Relaxed structures: Cu4SnN4

In Cu4SnN4, one N atom in 16 was replaced by C or S. All runs used one cell of 36 atoms, in which the atoms and the lattice relaxed.

Cu4SnN4 (P-43m), relaxed in PBE (VASP):
{"group": "P-43m", "cell": {"a": 4.808}, "sites": [["Cu", "1a", 0, 0, 0], ["Cu", "3d", 0, 0, 0.5], ["N", "4e", 0.2432, 0.2432, 0.7568], ["Sn", "1b", 0.5, 0.5, 0.5]]}

C substituting for N in Cu4SnN4 (P-43m), 1 in 16, relaxed in PBE (VASP):
{"group": "R3m", "cell": {"a": 13.573, "c": 8.367}, "sites": [["C", "3a", 0, 0, 0.7343], ["Cu", "3a", 0, 0, 0.503], ["Cu", "9b", 0.083, 0.1661, 0.6672], ["Cu", "9b", 0.1659, 0.083, 0.3323], ["Cu", "9b", 0.1667, 0.3334, 0.8357], ["Cu", "18c", 0.0841, 0.4164, 0.6664], ["N", "9b", 0.0001, 0.5001, 0.7432], ["N", "9b", 0.081, 0.1621, 0.4152], ["N", "9b", 0.1711, 0.0855, 0.0871], ["N", "18c", 0.004, 0.2506, 0.7539], ["Sn", "3a", 0, 0, 0.0004], ["Sn", "9b", 0.1669, 0.3337, 0.3329]]}

S substituting for N in Cu4SnN4 (P-43m), 1 in 16, relaxed in PBE (VASP):
{"group": "R3m", "cell": {"a": 13.657, "c": 8.468}, "sites": [["Cu", "3a", 0, 0, 0.9855], ["Cu", "9b", 0.0045, 0.5023, 0.0039], ["Cu", "9b", 0.0903, 0.1806, 0.1461], ["Cu", "9b", 0.1745, 0.0872, 0.8425], ["Cu", "18c", 0.0854, 0.4161, 0.1656], ["N", "9b", 0.0059, 0.503, 0.2423], ["N", "9b", 0.0817, 0.1635, 0.9134], ["N", "9b", 0.1766, 0.0883, 0.592], ["N", "18c", 0.0046, 0.2549, 0.2489], ["S", "3a", 0, 0, 0.2593], ["Sn", "3a", 0, 0, 0.5574], ["Sn", "9b", 0.1673, 0.3345, 0.83]]}
